Relaxed structures: F-43m CdSe(110) on R-3m SrCN2(11-20)

4 cells of CdSe(110) on 3 of SrCN2(11-20), with [1-11] along [1-102]; the film is strained by +2.1% and −4.0% in the plane and +0.4% along its normal. The learned potential PET-MAD placed the film on the substrate, for up to three pairs of terminations. DFT then relaxed up to 6 Å on each side of the interface, with the rest of the substrate held and the rest of the film rigid, and the same atoms of each slab alone.

The strained slab of F-43m CdSe(110) alone (44 Cd and 44 Se atoms), relaxed in r2SCAN+rVV10:
88
Lattice="8.243 6.2362 0 -8.356 6.2362 0 0 0 35.84" pbc="T T F"
Se -5.601 5.426 6.883
Se -1.45 5.428 6.884
Se 2.701 5.426 6.886
Se 6.85 5.429 6.887
Cd -3.527 4.134 7.663
Cd 0.624 4.134 7.665
Cd 4.774 4.135 7.665
Cd 0.565 10.37 7.663
Cd -5.615 6.788 9.107
Cd -1.465 6.788 9.112
Cd 2.685 6.79 9.107
Cd 6.836 6.788 9.114
Se 0.663 2.166 9.324
Se -3.545 8.402 9.323
Se 0.605 8.404 9.322
Se 4.756 8.402 9.322
Se -5.596 5.329 11.366
Se -1.446 5.326 11.368
Se 2.704 5.328 11.366
Se 6.853 5.325 11.369
Cd -3.52 3.709 11.475
Cd 0.632 3.709 11.475
Cd 4.779 3.709 11.475
Cd 0.576 9.946 11.475
Se 0.656 2.155 13.58
Cd -5.623 6.776 13.58
Cd -1.473 6.776 13.58
Cd 2.677 6.776 13.58
Cd 6.826 6.776 13.58
Se -3.55 8.391 13.58
Se 0.6 8.391 13.58
Se 4.75 8.391 13.58
Se -5.597 5.273 15.75
Se -1.447 5.273 15.75
Se 2.703 5.273 15.75
Se 6.853 5.273 15.75
Cd -3.52 3.658 15.75
Cd 0.63 3.658 15.75
Cd 4.78 3.658 15.75
Cd 0.574 9.894 15.75
Se 0.656 2.155 17.92
Cd -5.623 6.776 17.92
Cd -1.473 6.776 17.92
Cd 2.677 6.776 17.92
Cd 6.826 6.776 17.92
Se -3.55 8.391 17.92
Se 0.6 8.391 17.92
Se 4.75 8.391 17.92
Cd -3.52 3.658 20.09
Cd 0.63 3.658 20.09
Cd 4.78 3.658 20.09
Se -5.597 5.273 20.09
Se -1.447 5.273 20.09
Se 2.703 5.273 20.09
Se 6.853 5.273 20.09
Cd 0.574 9.894 20.09
Se 0.656 2.155 22.259
Cd -5.623 6.776 22.26
Cd -1.473 6.776 22.26
Cd 2.677 6.776 22.26
Cd 6.826 6.776 22.26
Se -3.55 8.391 22.259
Se 0.6 8.391 22.259
Se 4.75 8.391 22.259
Cd -3.519 3.708 24.365
Cd 0.631 3.708 24.365
Cd 4.781 3.708 24.365
Cd 0.574 9.944 24.365
Se -5.596 5.327 24.471
Se -1.446 5.327 24.471
Se 2.703 5.327 24.471
Se 6.853 5.326 24.471
Se 0.662 2.166 26.52
Se -3.544 8.402 26.52
Se 0.606 8.402 26.52
Se 4.755 8.402 26.52
Cd -5.614 6.786 26.729
Cd -1.464 6.786 26.729
Cd 2.685 6.786 26.729
Cd 6.835 6.786 26.729
Cd -3.526 4.133 28.178
Cd 0.624 4.133 28.178
Cd 4.773 4.133 28.178
Cd 0.567 10.369 28.178
Se -5.599 5.427 28.957
Se -1.449 5.427 28.957
Se 2.701 5.427 28.957
Se 6.851 5.427 28.957
